Relaxed surfaces of NiFe4Sb4 (I4/m)

Miller indices refer to the conventional cell with roughly a = 9.3 Å, c = 3.9 Å. A slab's termination, or an adsorbate's site, needn't be the most stable one. Unless it was free, the lattice is the bulk crystal's, which may come from another functional.

A (110) slab (8 Fe, 2 Ni and 8 Sb atoms, net moment 21.9 μB), relaxed in r2SCAN:
18
Lattice="3.9879 0 0 1.994 6.5095 0 0 0 25.3288" pbc="T T F"
Sb 1.994 5.302 7.177
Fe 1.994 0.467 7.859
Sb 3.988 2.247 8.014
Fe 3.988 4.813 8.937
Ni 3.988 0.027 9.455
Fe 1.994 1.688 9.914
Sb 1.994 4.264 10.699
Fe 3.988 6.044 11.064
Sb 3.988 1.329 11.695
Sb 3.988 5.181 13.634
Fe 3.988 0.466 14.265
Sb 1.994 2.246 14.63
Fe 1.994 4.821 15.415
Ni 3.988 6.483 15.874
Fe 3.988 1.697 16.392
Sb 3.988 4.263 17.315
Fe 1.994 6.042 17.47
Sb 1.994 1.207 18.151

A (112) slab (24 Fe, 6 Ni and 24 Sb atoms, net moment 64.9 μB), relaxed in r2SCAN with the first 20 atoms held:
54
Lattice="6.8081 0 0 0 13.0191 0 0 0 25.6163" pbc="T T F"
Fe 4.646 12.53 10.85
Sb 4.982 4.24 10.953
Fe 5.756 1.65 11.19
Ni 6.224 6.51 11.334
Fe 6.692 11.369 11.477
Sb 0.658 8.779 11.714
Fe 0.994 0.489 11.817
Sb 1.586 5.21 11.998
Sb 3.47 1.299 12.575
Fe 4.062 6.02 12.757
Sb 4.398 10.749 12.86
Fe 5.172 8.16 13.097
Ni 5.64 0 13.24
Fe 6.108 4.859 13.383
Sb 0.074 2.27 13.621
Fe 0.41 6.999 13.723
Sb 1.002 11.72 13.905
Sb 2.886 7.809 14.482
Fe 3.478 12.53 14.663
Sb 3.814 4.24 14.766
Sb 6.232 4.51 6.993
Ni 0.606 6.532 7.688
Sb 1.777 8.675 7.78
Fe 1.046 11.135 8.137
Fe 2.118 0.196 8.225
Sb 2.779 5.423 8.208
Sb 4.628 0.878 8.548
Fe 5.297 5.984 8.937
Fe 5.968 2.933 8.973
Sb 5.501 10.715 9.086
Fe 6.453 8.153 9.283
Ni 0.05 0.034 9.481
Fe 0.565 4.862 9.557
Sb 1.447 2.264 9.804
Fe 1.71 7.062 9.996
Sb 2.241 11.571 10.358
Sb 4.135 7.874 10.588
Fe 4.523 1.747 14.906
Ni 5.11 6.499 15.137
Fe 5.591 11.381 15.344
Sb 6.358 8.799 15.562
Fe 6.532 0.586 15.705
Sb 0.302 4.936 15.866
Fe 2.662 6.007 16.249
Sb 2.264 1.569 16.416
Fe 1.621 12.12 16.397
Sb 3.561 10.537 16.842
Ni 4.212 0.022 16.933
Fe 4.123 7.831 17.023
Sb 5.331 2.365 17.323
Fe 4.65 5.302 17.32
Fe 6.565 6.96 17.405
Sb 6.312 12.054 17.888
Sb 2.386 6.658 18.643

A (211) slab (16 Fe, 4 Ni and 16 Sb atoms, net moment 43.6 μB), relaxed in r2SCAN with the first 12 atoms held:
36
Lattice="6.8081 0 0 -1.752 8.6653 0 0 0 25.6572" pbc="T T F"
Fe -0.7 6.262 11.161
Ni 0 0 11.396
Fe 5.756 2.404 11.632
Sb 3.814 6.709 12.609
Fe 4.646 0.572 12.788
Sb 0.418 8.128 12.753
Fe 0.994 1.945 12.869
Sb 3.47 3.054 12.904
Sb 0.074 4.473 13.049
Fe 6.692 0.113 14.026
Ni 5.64 2.517 14.261
Fe 4.588 4.92 14.496
Sb 4.371 6.621 7.084
Sb 0.132 8.181 7.078
Fe 2.261 7.454 8.361
Fe 0.403 3.913 8.561
Ni -0.462 6.156 8.608
Fe 5.042 8.589 8.781
Sb 4.928 4.202 9.738
Fe 4.106 6.718 9.869
Fe 0.358 8.119 9.901
Sb 4.569 0.651 10.051
Sb 1.202 1.943 10.128
Sb 1.644 5.636 10.073
Sb 4.438 0.573 15.529
Sb 1.071 1.866 15.606
Sb 2.244 5.546 15.584
Fe 3.53 3.063 15.756
Fe -0.218 4.464 15.788
Sb -1.04 6.98 15.919
Fe 5.654 2.593 16.876
Ni 4.35 5.026 17.049
Fe 3.485 7.269 17.097
Fe 1.627 3.728 17.297
Sb 3.756 3.001 18.579
Sb -0.483 4.561 18.573

A (112) slab (24 Fe, 6 Ni and 24 Sb atoms, net moment 66.3 μB), relaxed in r2SCAN:
54
Lattice="6.8081 0 0 0 13.0191 0 0 0 26.2962" pbc="T T F"
Sb 3.685 11.987 7.596
Sb 6.246 4.317 7.864
Fe 6.366 12.774 8.055
Ni 0.456 6.462 8.482
Sb 1.357 8.689 8.474
Fe 1.383 11.287 8.729
Fe 0.112 1.978 8.784
Fe 2.105 0.492 9.04
Sb 2.635 5.346 9.035
Sb 4.594 1.268 9.672
Fe 5.224 5.911 9.697
Sb 5.607 10.8 9.775
Fe 6.197 8.2 10.109
Fe 0.434 4.713 10.367
Ni 0.098 12.951 10.444
Fe 1.423 7.001 10.724
Sb 1.502 2.344 10.918
Sb 2.297 11.658 11.19
Sb 3.892 7.806 11.317
Sb 4.927 4.178 11.739
Fe 4.763 12.515 11.785
Fe 5.893 1.639 12.059
Ni 6.071 6.508 12.093
Sb 0.574 8.78 12.506
Fe 6.795 11.414 12.498
Fe 1.129 0.507 12.84
Sb 1.433 5.234 12.761
Sb 3.623 1.275 13.536
Fe 3.927 6.003 13.456
Fe 5.069 8.114 13.798
Sb 4.482 10.749 13.79
Ni 5.793 0.001 14.203
Fe 5.971 4.87 14.237
Fe 0.293 7.014 14.511
Sb 0.13 2.332 14.557
Sb 1.164 11.723 14.979
Sb 2.759 7.871 15.106
Sb 3.554 4.166 15.379
Fe 3.634 12.527 15.572
Fe 4.622 1.797 15.929
Ni 4.958 6.577 15.852
Fe 5.667 11.329 16.187
Sb 6.258 8.729 16.521
Fe 6.64 0.598 16.599
Sb 0.463 5.241 16.625
Sb 2.421 1.164 17.261
Fe 2.951 6.018 17.256
Fe 4.944 4.532 17.512
Fe 3.673 8.242 17.567
Ni 4.6 0.048 17.815
Sb 3.699 10.84 17.822
Fe 5.498 6.754 18.241
Sb 5.618 2.192 18.432
Sb 1.371 7.541 18.7

A (001) slab (24 Fe, 6 Ni and 24 Sb atoms, net moment 64.5 μB), relaxed in r2SCAN:
54
Lattice="9.2059 0 0 0 9.2059 0 0 0 24.2498" pbc="T T F"
Sb 2.383 0.77 7.117
Sb 8.436 2.383 7.117
Sb 0.77 6.823 7.117
Sb 6.823 8.436 7.117
Ni 0 0 7.184
Fe 3.677 3.103 7.504
Fe 6.103 3.677 7.504
Fe 3.103 5.529 7.504
Fe 5.529 6.103 7.504
Fe 7.657 0.793 9.105
Fe 0.793 1.549 9.105
Fe 8.413 7.657 9.105
Fe 1.549 8.413 9.105
Sb 5.273 1.883 9.239
Sb 1.883 3.933 9.239
Ni 4.603 4.603 9.212
Sb 7.323 5.273 9.239
Sb 3.933 7.323 9.239
Sb 2.485 0.701 11.102
Sb 8.505 2.485 11.102
Fe 3.771 3.084 11.092
Fe 6.122 3.771 11.092
Fe 3.084 5.435 11.092
Fe 5.435 6.122 11.092
Sb 0.701 6.721 11.102
Sb 6.721 8.505 11.102
Ni 0 0 11.164
Sb 5.303 2.118 13.147
Sb 2.118 3.902 13.147
Ni 4.603 4.603 13.086
Sb 7.088 5.303 13.147
Sb 3.902 7.088 13.147
Fe 7.687 0.832 13.158
Fe 0.832 1.519 13.158
Fe 8.374 7.687 13.158
Fe 1.519 8.374 13.158
Ni 0 0 15.038
Sb 2.72 0.67 15.011
Sb 8.536 2.72 15.011
Sb 0.67 6.486 15.011
Sb 6.486 8.536 15.011
Fe 3.81 3.054 15.145
Fe 6.152 3.81 15.145
Fe 3.054 5.396 15.145
Fe 5.396 6.152 15.145
Fe 7.706 0.926 16.746
Fe 0.926 1.5 16.746
Fe 8.28 7.706 16.746
Fe 1.5 8.28 16.746
Sb 5.373 2.22 17.133
Sb 2.22 3.833 17.133
Ni 4.603 4.603 17.066
Sb 6.986 5.373 17.133
Sb 3.833 6.986 17.133

A (231) slab (20 Fe, 5 Ni and 20 Sb atoms, net moment 56 μB), relaxed in r2SCAN:
45
Lattice="6.8081 0 0 2.92 11.5432 0 0 0 24.2771" pbc="T T F"
Sb 3.966 3.452 7.084
Fe 6.238 4.544 7.815
Sb 1.583 6.13 7.851
Sb 1.12 0.841 7.997
Fe 3.734 0.893 7.985
Ni 5.84 2.15 8.121
Sb 6.533 9.848 8.111
Fe 1.514 3.446 8.249
Fe 8.637 11.214 8.661
Sb 5.148 6.567 9.21
Fe 7.44 7.895 9.702
Fe 5.062 3.926 9.779
Ni 7.295 5.26 10.034
Sb 3.015 9.337 10.056
Fe 7.118 2.621 10.163
Fe 2.635 6.687 10.333
Sb 4.661 1.351 10.386
Sb 2.591 3.983 10.644
Sb 6.38 9.66 11.395
Fe 6.358 6.946 11.711
Fe 8.698 10.962 11.907
Sb 1.257 0.952 12.093
Ni 8.56 8.394 12.139
Sb 6.135 4.293 12.184
Fe 1.614 5.827 12.371
Fe 3.954 9.842 12.566
Sb 3.932 7.129 12.882
Sb 4.801 1.262 13.633
Sb 2.731 3.894 13.891
Fe 7.677 10.102 13.944
Fe 7.082 2.624 14.115
Sb 7.297 7.452 14.221
Ni 3.017 11.529 14.243
Fe 2.33 1.32 14.499
Fe 2.872 8.893 14.575
Sb 5.164 10.221 15.068
Fe 1.675 5.575 15.616
Fe 5.878 1.8 16.028
Ni 1.552 3.095 16.156
Sb 3.78 6.94 16.166
Fe 3.658 4.352 16.292
Sb 6.272 4.405 16.28
Sb 8.729 10.658 16.426
Fe 1.154 0.702 16.462
Sb 3.426 1.794 17.193

A (211) slab (16 Fe, 4 Ni and 16 Sb atoms, net moment 45 μB), relaxed in r2SCAN with the first 15 atoms held:
36
Lattice="6.8081 0 0 -1.752 8.6653 0 0 0 25.5025" pbc="T T F"
Sb 4.398 0.561 11.217
Sb 1.002 1.98 11.361
Fe 3.478 3.089 11.396
Fe -0.174 4.462 11.477
Sb 2.302 5.571 11.512
Sb -1.094 6.99 11.657
Fe 5.524 2.63 12.634
Ni 4.472 5.034 12.869
Fe 3.42 7.437 13.104
Sb 3.23 3.078 14.081
Sb -0.166 4.496 14.226
Fe 2.31 5.606 14.261
Fe -1.342 6.979 14.341
Sb 1.134 8.088 14.376
Sb 6.298 0.841 14.521
Ni 6.712 0.145 7.363
Fe 5.801 2.24 7.56
Sb 0.373 8.238 8.193
Sb 3.867 6.788 8.343
Fe 4.532 0.504 8.628
Sb 3.479 3.058 8.573
Fe 1.069 1.944 8.708
Sb 0.024 4.448 8.77
Fe 6.682 0.109 9.823
Ni 5.625 2.528 10.053
Fe 4.574 4.934 10.2
Fe 4.37 5.093 15.562
Ni 3.336 7.557 15.654
Fe 3.973 1.234 15.913
Fe 0.874 8.008 16.9
Fe 0.072 0.942 17.035
Sb 2.231 5.778 17.095
Sb 5.242 6.958 17.354
Sb 5.136 2.895 17.537
Fe 4.767 0.003 17.85
Sb 2.516 1.531 18.27
